Relaxed structures: In0.1875Al0.0625Ga0.75P0.0625Sb0.9375/InAs0.75Sb0.25 on InAs(001)

Each layer is strained to the substrate's lattice, and an alloy is one quasirandom cell.

Bulk In0.1875Al0.0625Ga0.75P0.0625Sb0.9375, strained in its (001) plane (1 Al, 12 Ga, 3 In, 1 P and 15 Sb atoms), relaxed in r2SCAN+rVV10:
32
Lattice="8.6069 0 0 0 8.6069 0 0 0 12.412" pbc="T T T"
In 8.604 0.149 0.648
Ga 8.604 4.164 0.638
In 4.306 0 0.778
Ga 4.306 4.298 0.764
Sb 2.111 4.272 2.246
Sb 6.496 4.269 2.257
Sb 2.116 8.604 2.449
Sb 6.49 0.014 2.457
Al 2.133 2.192 3.898
Ga 6.478 2.201 3.904
Ga 2.109 6.384 3.864
Ga 6.498 6.392 3.866
Sb 4.312 2.251 5.382
Sb 4.304 6.356 5.373
Sb 8.602 2.162 5.47
Sb 0 6.438 5.459
In 4.306 0.019 7.025
Ga 4.306 4.286 7.015
Ga 8.604 4.305 6.988
Ga 8.604 8.603 7.002
Sb 2.128 4.285 8.522
Sb 6.478 4.288 8.526
Sb 2.044 0.034 8.655
Sb 6.563 0.033 8.659
Ga 2.129 6.415 10.059
Ga 6.476 6.417 10.06
Ga 1.991 2.215 10.179
Ga 6.615 2.216 10.18
Sb 4.303 2.236 11.555
P 0 2.268 11.571
Sb 4.305 6.371 11.555
Sb 8.604 6.36 11.587

A superlattice of the two layers (2 Al, 18 As, 17 Ga, 29 In, 1 P and 29 Sb atoms), relaxed in r2SCAN:
96
Lattice="8.6069 0 0 0 8.6069 0 0 0 37.56" pbc="T T T"
Ga 8.599 4.311 0.678
In 0.021 8.596 0.742
In 4.277 0.101 0.824
Ga 4.311 4.209 0.799
Sb 2.114 4.291 2.28
Sb 6.493 4.282 2.299
Sb 6.472 0.002 2.492
Sb 2.128 8.597 2.534
Al 2.106 2.21 3.929
Ga 6.511 2.195 3.924
Ga 2.149 6.374 3.928
Ga 6.455 6.393 3.914
Sb 4.317 2.256 5.378
Sb 8.602 2.166 5.515
Sb 4.306 6.355 5.459
Sb 8.602 6.438 5.465
Ga 4.309 4.26 7.049
Ga 8.603 4.315 7.008
Ga 8.605 8.595 7.019
In 4.305 0.047 7.057
Sb 2.125 4.286 8.539
Sb 6.483 4.288 8.543
Sb 2.038 0.039 8.676
Sb 6.569 0.038 8.679
Ga 2.126 6.417 10.074
Ga 6.48 6.415 10.07
Ga 1.983 2.222 10.193
Ga 6.625 2.226 10.192
Sb 4.306 2.24 11.55
Sb 4.307 6.365 11.549
P 8.605 2.281 11.585
Sb 8.602 6.346 11.603
In 8.592 0.152 13.038
Ga 0.001 4.157 13.091
Ga 4.303 4.298 13.168
In 4.326 8.603 13.166
Sb 2.137 4.27 14.68
Sb 6.471 4.263 14.68
Sb 2.12 0.009 14.796
Sb 6.494 0.01 14.854
Ga 2.111 6.428 16.237
Al 2.174 2.155 16.295
Ga 6.432 2.184 16.315
Ga 6.499 6.394 16.272
Sb 4.293 6.449 17.744
Sb 0.002 2.147 17.779
Sb 4.303 2.146 17.848
Sb 0.014 6.441 17.825
In 0.08 4.265 19.526
In 4.219 4.333 19.535
In 8.586 0.022 19.564
In 4.328 8.569 19.582
As 2.141 0.011 21.072
As 6.471 0.017 21.147
As 2.14 4.276 21.118
Sb 6.463 4.292 21.159
In 2.077 6.462 22.572
In 2.156 2.128 22.657
In 6.566 6.549 22.748
In 6.448 2.065 22.817
As 0.055 2.134 24.258
As 4.246 2.13 24.274
As 0.08 6.466 24.275
Sb 4.259 6.463 24.271
In 0.102 0.003 25.803
In 0.089 4.293 25.793
In 4.195 0.082 25.899
In 4.21 4.208 25.883
As 2.122 0.013 27.463
Sb 6.475 0.013 27.463
As 2.126 4.288 27.474
Sb 6.476 4.288 27.481
In 2.139 2.131 29.002
In 2.145 6.475 28.985
In 6.464 2.141 29.218
In 6.454 6.464 29.195
As 0.066 2.112 30.616
As 4.236 2.117 30.618
As 0.062 6.495 30.621
As 4.235 6.496 30.613
In 0.112 4.29 32.053
In 4.182 4.309 32.071
In 0.034 0.017 32.207
In 4.268 0.002 32.219
Sb 6.462 4.292 33.635
As 6.465 0.036 33.723
As 2.135 4.285 33.695
As 2.14 0.022 33.788
In 2.081 6.419 35.218
In 2.145 2.195 35.303
In 6.543 6.519 35.258
In 6.454 2.117 35.351
As 0.016 6.375 36.845
As 0.009 2.228 36.867
As 4.288 2.242 36.868
Sb 4.303 6.381 36.877
